Relaxed point defects in AgAlS2 (I-42d)

Each is one defect in a periodic cell, named by the atoms that it adds and removes. Nearby atoms may have rearranged, and its site needn't be the most stable one. Unless it was free, the lattice is the bulk crystal's, which may come from another functional.

One S vacancy (Ag16Al16S31), relaxed in r2SCAN+rVV10:
63
Lattice="-11.419 0 0 0 -11.419 0 17.1285 17.1285 10.2886" pbc="T T T"
Al -2.787 -8.59 0.044
Ag -5.705 -5.775 0.009
Ag -0.099 -5.737 0.037
Al -8.608 -2.844 0.017
Al -2.849 -2.82 0.019
Ag -5.723 -0.013 0.012
Al -8.764 -8.626 0.086
Ag -10.529 -10.874 0.291
S -1.617 -1.331 1.172
S -7.473 -7.188 1.272
S -4.034 -4.282 1.286
S 1.627 -4.282 1.286
S -7.473 -1.377 1.3
S -4.04 1.427 1.286
S -1.617 -7.233 1.4
Ag 0.89 2.31 2.281
Ag -0.099 -2.827 2.536
Al -2.787 0.026 2.529
Al 2.655 0.062 2.487
Al -2.849 -5.744 2.553
Al 2.811 -5.72 2.555
Ag -5.705 -2.789 2.563
Ag -5.723 2.868 2.561
S -1.262 1.245 3.712
S 4.257 -4.53 3.816
S 4.188 1.174 3.775
S 1.338 4.46 3.753
S -1.454 -4.537 3.863
S 1.392 -1.202 3.869
S -4.252 -1.106 3.852
S -4.295 4.523 3.862
Ag -2.819 2.749 5.048
Ag 8.543 -2.84 5.136
Al -0.027 0.001 5.148
Al 5.651 0.026 5.101
Ag 2.805 2.856 5.099
Al -0.058 5.646 5.127
Al 5.679 5.71 5.122
Ag 2.791 8.5 5.167
S 1.151 1.424 6.449
S 6.817 1.485 6.402
S 4.463 4.313 6.419
S 10.172 4.251 6.442
S 6.86 7.141 6.412
S 4.5 9.977 6.398
S 1.108 7.079 6.459
S 10.21 10.006 6.463
Al 5.652 2.918 7.734
Al 11.389 2.854 7.739
Al 5.682 8.563 7.713
Ag 2.833 11.404 7.725
Ag 8.501 11.483 7.694
Ag 8.515 5.709 7.762
Ag 2.891 5.815 7.813
Al 11.36 8.538 7.759
S 12.833 4.041 8.998
S 12.876 9.67 9.009
S 7.102 9.766 8.991
S 4.256 13.101 8.998
S 9.966 13.094 9.044
S 7.048 4.104 9.108
S 4.447 7.319 9.149
S 9.898 7.391 9.085
